Relaxed surfaces of AgRuTe4 (P2/m)

Miller indices refer to the conventional cell with roughly a = 5.4 Å, b = 4.0 Å, c = 7.1 Å, beta = 90.5°. A slab's termination, or an adsorbate's site, needn't be the most stable one. Unless it was free, the lattice is the bulk crystal's, which may come from another functional.

A (111) slab (5 Ag, 5 Ru and 20 Te atoms), relaxed in r2SCAN:
30
Lattice="6.775 0 0 2.3892 8.1127 0 0 0 26.9548" pbc="T T F"
Te 8.559 7.67 7.222
Ag 1.442 1.248 7.328
Te 5.006 6.387 7.431
Te 3.535 2.932 7.746
Te 7.103 4.384 7.926
Ru 2.717 5.354 8.245
Ag 6.563 0.175 9.938
Te 2.086 1.873 10.082
Ru 7.861 4.286 10.462
Te 3.499 5.307 10.617
Te 6.792 6.717 10.789
Te 5.449 3.148 10.896
Te 6.388 0.303 12.828
Te 1.139 3.788 13.208
Ru 5.484 2.712 13.477
Ag 6.678 6.769 13.477
Te 3.053 1.636 13.747
Te 4.579 5.122 14.127
Te 5.518 2.277 16.059
Te 6.565 6.82 16.165
Te 0.693 0.118 16.338
Ru 3.107 1.138 16.492
Te 2.106 3.552 16.873
Ag 4.404 5.25 17.016
Ru 1.476 0.07 18.71
Te 3.864 1.04 19.029
Te 7.432 2.493 19.209
Te 8.351 7.15 19.524
Ag 2.75 4.177 19.627
Te 4.798 5.868 19.733

A (100) slab (3 Ag, 3 Ru and 12 Te atoms), relaxed in r2SCAN:
18
Lattice="4.1039 0 0 0 7.3947 0 0 0 28.2617" pbc="T T F"
Te 0 4.023 7.084
Te 2.052 1.325 7.455
Ag 0 0.023 8.712
Ru 2.052 3.778 8.71
Te 2.052 6.067 9.873
Te 0 2.899 10.259
Te 0 4.565 12.599
Te 2.052 1.422 12.938
Ag 0 0.089 14.131
Ru 2.052 3.786 14.131
Te 2.052 6.15 15.323
Te 0 3.007 15.662
Te 0 4.673 18.003
Te 2.052 1.504 18.389
Ag 0 0.154 19.549
Ru 2.052 3.794 19.552
Te 2.052 6.247 20.806
Te 0 3.549 21.178

A (101) slab (8 Ag, 8 Ru and 32 Te atoms), relaxed in r2SCAN:
48
Lattice="8.2079 0 0 0 9.2223 0 0 0 31.7068" pbc="T T F"
Ag 0.147 8.65 7.639
Te 4.217 5.888 7.721
Te 0.101 5.946 7.766
Te 2.919 8.336 8.234
Te 5.975 8.777 9.055
Ru 2.205 6.056 9.519
Ru 6.192 6.21 9.513
Te 2.12 3.473 9.714
Te 6.209 3.554 9.657
Te 0.135 6.509 11.051
Te 4.202 6.365 11.241
Ag 0.03 3.153 11.441
Ag 4.187 3.114 11.461
Te 8.202 9.21 11.947
Te 4.165 9.122 12.032
Te 2.091 2.815 13.196
Te 6.218 2.795 13.242
Ru 2.063 0.228 13.676
Ru 6.196 0.181 13.713
Te 2.019 6.832 14.063
Te 6.2 6.8 14.115
Te 0.045 0.461 15.418
Te 4.116 0.476 15.375
Ag 4.1 6.426 15.798
Ag 0.036 6.444 15.89
Te 0.02 3.171 16.313
Te 4.091 3.187 16.27
Te 2.118 6.037 17.625
Te 6.145 6.07 17.572
Ru 2.074 3.419 18.011
Ru 6.148 3.466 17.975
Te 6.126 0.852 18.446
Te 2.045 0.833 18.492
Te 4.142 3.66 19.741
Te 8.18 3.748 19.656
Ag 4.106 0.494 20.246
Ag 8.157 0.533 20.227
Te 8.143 6.504 20.447
Te 4.001 6.361 20.637
Te 6.135 0.093 22.031
Te 2.017 0.174 21.973
Ru 6.152 6.66 22.175
Ru 1.931 6.813 22.169
Te 6.369 4.092 22.632
Te 1.218 4.533 23.453
Te 4.036 6.923 23.922
Ag 3.989 4.219 24.048
Te 8.127 6.982 23.967

A (10-2) slab (5 Ag, 5 Ru and 20 Te atoms), relaxed in r2SCAN:
30
Lattice="4.1039 0 0 0 12.9727 0 0 0 27.5995" pbc="T T F"
Te 2.052 6.788 7.17
Te 0 3.855 7.477
Ag 0 8.423 7.618
Te 0 0.588 7.877
Te 2.052 10.139 8.021
Ru 2.052 2.291 8.152
Te 0 12.191 10.438
Ag 0 4.167 10.549
Te 2.052 2.338 10.631
Ru 2.052 10.498 10.63
Te 0 8.792 10.91
Te 2.052 5.892 11.185
Te 2.052 10.928 13.264
Te 0 7.893 13.628
Ru 2.052 6.171 13.8
Ag 0 12.657 13.8
Te 0 4.449 13.971
Te 2.052 1.414 14.335
Te 2.052 6.451 16.415
Te 0 3.55 16.69
Ru 2.052 1.844 16.97
Te 2.052 10.005 16.969
Ag 0 8.175 17.05
Te 0 0.151 17.161
Ru 2.052 10.051 19.447
Te 2.052 2.203 19.579
Te 0 11.754 19.723
Ag 0 3.919 19.981
Te 0 8.487 20.123
Te 2.052 5.554 20.43
